Relaxed crystal structures

Nb2V3Si3 (Ibam), relaxed in r2SCAN:
{"group": "Ibam", "cell": {"a": 9.694, "b": 9.661, "c": 4.838}, "sites": [["V", "4b", 0.5, 0, 0.25], ["Nb", "8j", 0.0851, 0.2231, 0], ["V", "8j", 0.7789, 0.0717, 0], ["Si", "4a", 0, 0, 0.25], ["Si", "8j", 0.1584, 0.6589, 0]]}

Zr3V3Si2B (P-62m), relaxed in r2SCAN:
{"group": "P-62m", "cell": {"a": 6.783, "c": 3.544}, "sites": [["Zr", "3g", 0.6112, 0, 0.5], ["V", "3f", 0.2296, 0, 0], ["Si", "2c", "1/3", "2/3", 0], ["B", "1b", 0, 0, 0.5]]}

Nb2V3Si3B (Cmcm), relaxed in r2SCAN:
{"group": "Cmcm", "cell": {"a": 12.891, "b": 7.364, "c": 4.953}, "sites": [["V", "8e", 0.3326, 0, 0], ["V", "4c", 0, 0.2444, 0.25], ["Nb", "8g", 0.1243, 0.8705, 0.25], ["Si", "4c", 0, 0.5829, 0.25], ["Si", "8g", 0.3004, 0.7042, 0.25], ["B", "4a", 0, 0, 0]]}

Zr2V3Si3B (Cmcm), relaxed in r2SCAN:
{"group": "Cmcm", "cell": {"a": 13.228, "b": 7.519, "c": 5.102}, "sites": [["V", "8e", 0.3318, 0, 0], ["V", "4c", 0, 0.2334, 0.25], ["Zr", "8g", 0.1253, 0.8637, 0.25], ["Si", "4c", 0, 0.5718, 0.25], ["Si", "8g", 0.3046, 0.7034, 0.25], ["B", "4a", 0, 0, 0]]}
